Relaxed structures from a DFT study of the recoil ejection of C from the surface of bare TiC(100)

They can include metastable forms, forms that only their symmetry keeps from distorting, and reference structures, such as a clean host or a free molecule. Many lattices were held, and may come from another functional. Learned potentials proposed many of the starting structures, and made any amorphous part.

A slab (32 C and 32 Ti atoms), relaxed in r2SCAN with the first 32 atoms held:
64
Lattice="8.6414 0 0 0 8.6414 0 0 0 20.5" pbc="T T F"
C 0 0 2
Ti 2.16 0 2
C 4.321 0 2
Ti 6.481 0 2
Ti 0 2.16 2
C 2.16 2.16 2
Ti 4.321 2.16 2
C 6.481 2.16 2
C 0 4.321 2
Ti 2.16 4.321 2
C 4.321 4.321 2
Ti 6.481 4.321 2
Ti 0 6.481 2
C 2.16 6.481 2
Ti 4.321 6.481 2
C 6.481 6.481 2
Ti 0 0 4.16
C 2.16 0 4.16
Ti 4.321 0 4.16
C 6.481 0 4.16
C 0 2.16 4.16
Ti 2.16 2.16 4.16
C 4.321 2.16 4.16
Ti 6.481 2.16 4.16
Ti 0 4.321 4.16
C 2.16 4.321 4.16
Ti 4.321 4.321 4.16
C 6.481 4.321 4.16
C 0 6.481 4.16
Ti 2.16 6.481 4.16
C 4.321 6.481 4.16
Ti 6.481 6.481 4.16
C 0 0 6.323
Ti 2.16 0 6.308
C 4.321 0 6.324
Ti 6.481 0 6.308
Ti 0 2.16 6.308
C 2.16 2.16 6.324
Ti 4.321 2.16 6.308
C 6.481 2.16 6.324
C 0 4.321 6.323
Ti 2.16 4.321 6.308
C 4.321 4.321 6.323
Ti 6.481 4.321 6.308
Ti 0 6.481 6.308
C 2.16 6.481 6.324
Ti 4.321 6.481 6.308
C 6.481 6.481 6.324
Ti 0 0 8.407
Ti 4.321 0 8.407
Ti 2.16 2.16 8.408
Ti 6.481 2.16 8.408
Ti 0 4.321 8.407
Ti 4.321 4.321 8.407
Ti 2.16 6.481 8.408
Ti 6.481 6.481 8.408
C 2.16 0 8.505
C 6.481 0 8.505
C 0 2.16 8.505
C 4.321 2.16 8.505
C 2.16 4.321 8.505
C 6.481 4.321 8.505
C 0 6.481 8.505
C 4.321 6.481 8.505
